Relaxed structures from a DFT study of N on S's site beside a vacancy of S in the same plane in free-standing monolayer 2H-MoS2

They can include metastable forms and reference structures, such as a clean host or a free molecule. Learned potentials proposed many of the starting structures, and made any amorphous part.

A slab (Mo81NS160, charge -2, net moment 1 μB), relaxed in r2SCAN+rVV10:
242
Lattice="28.5506 0 0 -14.2753 24.7256 0 0 0 19" pbc="T T F"
S -0.014 1.82 7.747
S -1.589 4.573 7.889
S 1.616 4.579 7.912
S 3.187 1.826 7.983
S 22.195 1.824 8.041
S 25.392 1.838 7.952
S 4.771 4.581 8.043
S 23.76 4.579 7.968
S -3.178 7.328 7.982
S 0.007 7.35 7.96
S 3.178 7.324 8.047
S -1.586 10.087 8.049
S -12.695 23.805 8.01
S 12.692 23.81 8.012
S 6.354 1.828 8.068
S 9.521 1.829 8.113
S 12.689 1.83 8.129
S 15.858 1.829 8.124
S 19.026 1.827 8.097
S 7.935 4.577 8.103
S 11.103 4.577 8.129
S 14.273 4.577 8.133
S 17.443 4.576 8.117
S 20.608 4.576 8.074
S 6.347 7.326 8.098
S 9.516 7.325 8.129
S 12.688 7.325 8.14
S 15.86 7.325 8.134
S 19.03 7.324 8.11
S 22.199 7.326 8.065
S -4.759 10.074 8.074
S 1.59 10.081 8.067
S 4.758 10.073 8.104
S 7.929 10.073 8.13
S 11.101 10.073 8.143
S 14.274 10.073 8.144
S 17.447 10.073 8.132
S 20.62 10.074 8.109
S -6.344 12.821 8.115
S -3.172 12.83 8.098
S 0.002 12.831 8.097
S 3.174 12.824 8.114
S 6.344 12.822 8.132
S 9.516 12.822 8.142
S 12.688 12.822 8.145
S 15.861 12.821 8.141
S 19.034 12.821 8.13
S -7.93 15.568 8.127
S -4.757 15.571 8.121
S -1.584 15.574 8.118
S 1.588 15.573 8.124
S 4.76 15.57 8.133
S 7.931 15.571 8.138
S 11.102 15.571 8.139
S 14.274 15.57 8.137
S 17.448 15.569 8.132
S -9.516 18.316 8.118
S -6.342 18.314 8.122
S -3.17 18.317 8.126
S 0.002 18.317 8.129
S 3.173 18.316 8.131
S 6.346 18.317 8.131
S 9.518 18.32 8.126
S 12.687 18.318 8.119
S 15.861 18.316 8.115
S -11.103 21.062 8.082
S -7.924 21.058 8.102
S -4.753 21.06 8.119
S -1.584 21.062 8.128
S 1.586 21.061 8.129
S 4.757 21.061 8.121
S 7.932 21.065 8.108
S 11.104 21.068 8.089
S 14.272 21.06 8.076
S -9.503 23.801 8.053
S -6.335 23.805 8.098
S -3.168 23.807 8.122
S -0.001 23.808 8.128
S 3.168 23.806 8.118
S 6.338 23.805 8.093
S 9.518 23.812 8.053
Mo -1.481 2.744 9.421
Mo 1.485 2.715 9.438
Mo -0.003 5.452 9.42
Mo -0.006 0.124 9.494
Mo 23.823 2.769 9.539
Mo 25.394 5.433 9.454
Mo 3.157 0.014 9.564
Mo 6.333 0.002 9.629
Mo 22.222 0.011 9.617
Mo 25.404 0.039 9.563
Mo 4.734 2.748 9.585
Mo 20.636 2.745 9.626
Mo 3.146 5.465 9.564
Mo 6.326 5.484 9.639
Mo 22.228 5.481 9.597
Mo -4.737 8.215 9.595
Mo -1.582 8.21 9.552
Mo 1.569 8.215 9.581
Mo 4.74 8.225 9.638
Mo 20.634 8.231 9.65
Mo -3.165 10.977 9.628
Mo -0.004 10.977 9.625
Mo -12.7 22.004 9.61
Mo -9.523 21.991 9.635
Mo 9.529 22.004 9.64
Mo 12.701 22.011 9.615
Mo 9.512 -0.002 9.667
Mo 12.688 -0.002 9.683
Mo 15.864 -0.002 9.68
Mo 19.041 0.001 9.658
Mo 7.916 2.741 9.651
Mo 11.097 2.743 9.68
Mo 14.276 2.744 9.685
Mo 17.454 2.743 9.669
Mo 9.507 5.488 9.677
Mo 12.686 5.49 9.69
Mo 15.866 5.49 9.684
Mo 19.046 5.487 9.658
Mo 7.919 8.234 9.675
Mo 11.097 8.238 9.693
Mo 14.276 8.238 9.695
Mo 17.455 8.236 9.681
Mo -6.331 10.977 9.655
Mo 3.16 10.976 9.651
Mo 6.334 10.982 9.678
Mo 9.51 10.987 9.694
Mo 12.688 10.989 9.699
Mo 15.865 10.988 9.694
Mo 19.043 10.985 9.679
Mo -7.925 13.734 9.68
Mo -4.753 13.732 9.667
Mo -1.585 13.732 9.66
Mo 1.583 13.732 9.668
Mo 4.753 13.733 9.682
Mo 7.926 13.737 9.693
Mo 11.101 13.74 9.698
Mo 14.276 13.741 9.696
Mo 17.452 13.738 9.69
Mo -9.515 16.489 9.681
Mo -6.342 16.485 9.679
Mo -3.171 16.483 9.678
Mo 0 16.483 9.68
Mo 3.171 16.484 9.685
Mo 6.344 16.488 9.69
Mo 9.517 16.494 9.69
Mo 12.689 16.495 9.688
Mo 15.863 16.494 9.684
Mo -11.106 19.248 9.661
Mo -7.932 19.237 9.669
Mo -4.758 19.232 9.678
Mo -1.586 19.231 9.684
Mo 1.587 19.232 9.686
Mo 4.76 19.235 9.684
Mo 7.935 19.244 9.677
Mo 14.275 19.249 9.659
Mo 11.107 19.254 9.668
Mo -6.347 21.981 9.662
Mo -3.173 21.978 9.679
Mo 0.001 21.978 9.685
Mo 3.175 21.98 9.679
Mo 6.351 21.987 9.663
N -0.033 1.901 10.471
S 3.054 1.861 11.084
S 22.273 1.856 11.146
S 25.509 1.949 11.059
S 1.442 4.493 11.053
S 23.906 4.559 11.106
S -3.112 7.204 11.087
S -0.043 7.196 11.073
S -12.744 23.906 11.113
S 12.738 23.919 11.12
S 6.291 1.835 11.178
S 9.493 1.829 11.221
S 12.684 1.829 11.238
S 15.873 1.83 11.233
S 19.066 1.836 11.206
S 4.694 4.558 11.155
S 7.897 4.567 11.211
S 11.09 4.572 11.237
S 14.279 4.574 11.241
S 17.47 4.572 11.226
S 20.669 4.57 11.185
S 3.12 7.272 11.15
S 6.309 7.304 11.207
S 9.498 7.315 11.237
S 12.686 7.32 11.247
S 15.873 7.319 11.242
S 19.062 7.313 11.218
S 22.252 7.296 11.169
S -4.727 10.026 11.182
S -1.583 10.011 11.152
S 1.56 10.02 11.175
S 4.73 10.044 11.21
S 7.912 10.061 11.237
S 17.462 10.066 11.24
S 20.645 10.054 11.216
S -6.329 12.802 11.222
S -3.164 12.792 11.207
S -0.006 12.791 11.206
S 3.158 12.798 11.222
S 6.332 12.811 11.239
S 9.51 12.82 11.25
S 15.868 12.823 11.248
S 19.045 12.815 11.238
S -7.927 15.568 11.235
S -4.755 15.559 11.23
S -1.586 15.555 11.228
S 1.582 15.557 11.233
S 4.754 15.564 11.241
S 7.93 15.575 11.246
S 11.104 15.582 11.247
S 14.278 15.583 11.244
S 17.451 15.578 11.24
S -9.523 18.334 11.225
S -6.349 18.321 11.231
S -3.174 18.313 11.235
S -0.001 18.312 11.239
S 3.174 18.317 11.24
S 6.351 18.328 11.238
S 9.526 18.342 11.233
S 12.694 18.347 11.227
S 15.86 18.344 11.223
S -11.124 21.108 11.192
S -7.948 21.082 11.21
S -4.768 21.068 11.228
S -1.589 21.063 11.238
S 1.591 21.066 11.239
S 4.771 21.075 11.231
S 7.952 21.095 11.214
S 11.125 21.117 11.198
S 14.277 21.115 11.184
S -9.56 23.842 11.164
S -6.37 23.819 11.207
S -3.183 23.811 11.232
S 0.002 23.811 11.238
S 3.187 23.816 11.228
S 6.376 23.832 11.201
S 9.567 23.869 11.162
S 11.096 10.069 11.25
S 14.279 10.07 11.251
S 12.689 12.825 11.253
